Relaxed surfaces of Pd2In (Pnma)

Miller indices refer to the conventional cell with roughly a = 5.6 Å, b = 4.2 Å, c = 8.2 Å. A slab's termination, or an adsorbate's site, needn't be the most stable one. Unless it was free, the lattice is the bulk crystal's, which may come from another functional.

A (210) slab (20 In and 40 Pd atoms), relaxed in r2SCAN:
60
Lattice="8.2783 0 0 0 10.1822 0 0 0 24.2832" pbc="T T F"
In 0.829 2.824 7.138
In 3.31 7.915 7.138
Pd 1.857 0.28 7.317
Pd 2.282 5.371 7.317
Pd 3.528 2.696 7.442
Pd 0.611 7.787 7.442
In 5.039 4.97 7.557
In 7.379 10.061 7.557
Pd 4.682 0.011 7.682
Pd 6.386 2.456 7.731
Pd 7.736 5.102 7.682
Pd 6.031 7.547 7.731
Pd 0.549 1.162 9.626
In 3.278 1.229 9.638
Pd 1.909 3.774 9.557
In 0.861 6.32 9.638
Pd 3.59 6.253 9.626
Pd 2.23 8.865 9.557
Pd 4.754 3.543 9.937
Pd 7.663 8.634 9.937
In 7.461 3.476 10.01
In 4.957 8.567 10.01
Pd 6.038 0.919 10.056
Pd 6.379 6.01 10.056
Pd 2.212 2.234 11.915
In 3.32 4.761 11.896
Pd 1.927 7.325 11.915
In 0.819 9.852 11.896
Pd 0.606 4.698 12
Pd 3.533 9.789 12
Pd 7.673 1.962 12.283
Pd 4.745 7.054 12.283
In 4.958 1.9 12.388
Pd 6.066 4.427 12.368
In 7.459 6.991 12.388
Pd 6.351 9.518 12.368
Pd 1.899 0.651 14.227
Pd 2.24 5.742 14.227
Pd 3.524 3.118 14.346
In 0.818 3.185 14.273
Pd 0.615 8.209 14.346
In 3.321 8.276 14.273
In 7.418 0.341 14.646
In 5 5.432 14.646
Pd 4.688 0.408 14.657
Pd 6.369 2.887 14.727
Pd 7.73 5.499 14.657
Pd 6.048 7.978 14.727
Pd 0.542 1.559 16.601
Pd 1.892 4.205 16.552
Pd 3.597 6.65 16.601
Pd 2.247 9.296 16.552
In 3.24 1.691 16.727
In 0.899 6.782 16.727
Pd 4.75 3.965 16.841
Pd 7.668 9.056 16.841
Pd 5.996 1.29 16.966
Pd 6.421 6.381 16.966
In 7.449 3.837 17.146
In 4.968 8.928 17.146

A (013) slab (20 In and 40 Pd atoms), relaxed in r2SCAN:
60
Lattice="5.6539 0 0 0 15.1617 0 0 0 23.8634" pbc="T T F"
In 0.949 2.107 7.124
In 1.878 9.688 7.124
Pd 1.882 4.689 7.328
In 4.656 4.879 7.314
Pd 0.403 7.248 7.34
Pd 0.945 12.27 7.328
In 3.825 12.46 7.314
Pd 2.424 14.828 7.34
Pd 3.734 2.295 7.426
Pd 4.746 9.876 7.426
Pd 3.246 7.356 7.5
Pd 5.234 14.937 7.5
Pd 0.363 3.676 9.504
In 1.835 6.239 9.536
Pd 2.464 11.257 9.504
In 0.992 13.82 9.536
Pd 1.941 1.226 9.568
Pd 0.886 8.807 9.568
In 4.66 1.308 9.743
Pd 3.211 3.862 9.737
Pd 4.771 6.313 9.698
In 3.821 8.888 9.743
Pd 5.27 11.443 9.737
Pd 3.71 13.894 9.698
Pd 0.392 0.165 11.809
In 1.839 2.704 11.824
Pd 2.435 7.745 11.809
In 0.988 10.285 11.824
Pd 0.891 5.244 11.864
Pd 1.936 12.824 11.864
Pd 4.763 2.824 12
In 3.815 5.363 12.04
Pd 3.718 10.404 12
In 4.666 12.944 12.04
Pd 3.219 0.322 12.054
Pd 5.262 7.903 12.054
Pd 2.443 4.205 14.126
In 0.994 6.76 14.121
Pd 0.384 11.786 14.126
In 1.833 14.341 14.121
Pd 0.883 1.754 14.166
Pd 1.944 9.335 14.166
In 3.819 1.828 14.328
Pd 3.713 6.841 14.295
In 4.662 9.409 14.328
Pd 4.768 14.422 14.295
Pd 5.291 4.392 14.36
Pd 3.19 11.972 14.36
Pd 2.407 0.711 16.363
Pd 1.92 5.772 16.437
Pd 0.42 8.292 16.363
Pd 0.907 13.353 16.437
Pd 5.251 0.82 16.524
In 0.998 3.188 16.55
Pd 3.772 3.378 16.536
Pd 3.23 8.401 16.524
In 1.829 10.769 16.55
Pd 4.709 10.959 16.536
In 4.705 5.96 16.739
In 3.776 13.541 16.739

A (100) slab (8 In and 16 Pd atoms), relaxed in r2SCAN:
24
Lattice="4.2341 0 0 0 8.2783 0 0 0 24.8823" pbc="T T F"
Pd 1.059 6.54 7.4
In 1.059 0.958 7.792
Pd 1.059 3.645 7.895
In 3.176 5.125 8.424
Pd 3.176 7.8 8.797
Pd 3.176 2.27 9.176
Pd 1.059 6.051 10.058
Pd 1.059 0.624 10.542
In 1.059 3.337 10.615
In 3.176 7.448 11.462
Pd 3.176 4.746 11.554
Pd 3.176 1.928 12.025
Pd 1.059 6.35 12.857
Pd 1.059 3.532 13.329
In 1.059 0.83 13.42
In 3.176 4.941 14.267
Pd 3.176 7.654 14.34
Pd 3.176 2.227 14.825
Pd 1.059 6.009 15.706
Pd 1.059 0.478 16.085
In 1.059 3.153 16.458
Pd 3.176 4.634 16.987
In 3.176 7.321 17.091
Pd 3.176 1.738 17.483

A (001) slab (8 In and 16 Pd atoms), relaxed in r2SCAN:
24
Lattice="4.2341 0 0 0 5.6539 0 0 0 29.7052" pbc="T T F"
Pd 1.059 0.954 7.322
In 1.059 3.826 7.385
Pd 3.176 2.449 8.508
Pd 3.176 5.244 8.69
In 1.059 0.993 9.922
Pd 1.059 3.742 10.121
Pd 3.176 1.986 11.309
In 3.176 4.698 11.509
Pd 1.059 0.404 12.634
Pd 1.059 3.226 12.953
In 3.176 1.832 14.028
Pd 3.176 4.766 14.234
Pd 1.059 0.887 15.471
In 1.059 3.822 15.677
Pd 3.176 2.428 16.752
Pd 3.176 5.25 17.071
In 1.059 0.956 18.197
Pd 1.059 3.668 18.396
Pd 3.176 1.911 19.584
In 3.176 4.661 19.783
Pd 1.059 0.41 21.016
Pd 1.059 3.205 21.197
In 3.176 1.828 22.32
Pd 3.176 4.7 22.384
